Relaxed crystal structures

SbAs2Se6 (C2/c), relaxed in r2SCAN+rVV10:
{"group": "C2/c", "cell": {"a": 13.82, "b": 10.721, "c": 7.001, "beta": 118.49}, "sites": [["Sb", "4e", 0, 0.0921, 0.25], ["As", "8f", 0.2069, 0.4232, 0.3963], ["Se", "8f", 0.0698, 0.4274, 0.6009], ["Se", "8f", 0.1339, 0.1008, 0.7018], ["Se", "8f", 0.1504, 0.2315, 0.1964]]}

BaPtAs (P213), relaxed in r2SCAN+rVV10:
{"group": "P2_13", "cell": {"a": 6.728}, "sites": [["Ba", "4a", 0.1132, 0.1132, 0.1132], ["Pt", "4a", 0.4034, 0.4034, 0.4034], ["As", "4a", 0.8287, 0.8287, 0.8287]]}

Ta4CoAs (I422), relaxed in r2SCAN+rVV10:
{"group": "I422", "cell": {"a": 6.175, "c": 4.981}, "sites": [["Ta", "8j", 0.1592, 0.6592, 0.25], ["Co", "2a", 0, 0, 0], ["As", "2b", 0, 0, 0.5]]}

Ta4CoAs (P4/mcc), relaxed in r2SCAN+rVV10:
{"group": "P4/mcc", "cell": {"a": 6.176, "c": 5.027}, "sites": [["Ta", "8m", 0.1474, 0.6721, 0], ["Co", "2a", 0, 0, 0.25], ["As", "2c", 0.5, 0.5, 0.25]]}

Ca2Co3As4 (P-4m2), relaxed in r2SCAN+rVV10:
{"group": "P-4m2", "cell": {"a": 3.988, "c": 9.765}, "sites": [["Ca", "2g", 0, 0.5, 0.259], ["Co", "1a", 0, 0, 0], ["Co", "1b", 0.5, 0.5, 0], ["Co", "1c", 0.5, 0.5, 0.5], ["As", "2g", 0, 0.5, 0.6077], ["As", "2g", 0, 0.5, 0.8805]]}

Ti4Ni2As3 (Amm2), relaxed in r2SCAN+rVV10:
{"group": "Amm2", "cell": {"a": 3.543, "b": 11.151, "c": 6.492}, "sites": [["Ti", "2a", 0, 0, 0], ["Ti", "2b", 0.5, 0, 0.34], ["Ti", "4d", 0, 0.2027, 0.378], ["Ni", "4e", 0.5, 0.1302, 0.711], ["As", "2a", 0, 0, 0.6111], ["As", "4e", 0.5, 0.1688, 0.0773]]}

Ti4Ni2As3 (P21/m), relaxed in r2SCAN+rVV10:
{"group": "P2_1/m", "cell": {"a": 9.63, "b": 3.637, "c": 7.465, "beta": 99.88}, "sites": [["Ti", "2e", 0.0313, 0.25, 0.6835], ["Ti", "2e", 0.2412, 0.75, 0.6175], ["Ti", "2e", 0.3613, 0.25, 0.9123], ["Ti", "2e", 0.3088, 0.75, 0.2463], ["Ni", "2e", 0.0904, 0.25, 0.0779], ["Ni", "2e", 0.4192, 0.25, 0.5387], ["As", "2e", 0.1634, 0.25, 0.3941], ["As", "2e", 0.1624, 0.75, 0.9203], ["As", "2e", 0.4989, 0.25, 0.2444]]}

Ta4CoAs (P4/nbm), relaxed in r2SCAN+rVV10:
{"group": "P4/nbm", "origin": 2, "cell": {"a": 6.172, "c": 4.981}, "sites": [["Ta", "8m", 0.0911, 0.9089, 0.2406], ["Co", "2a", 0.25, 0.25, 0], ["As", "2b", 0.25, 0.25, 0.5]]}
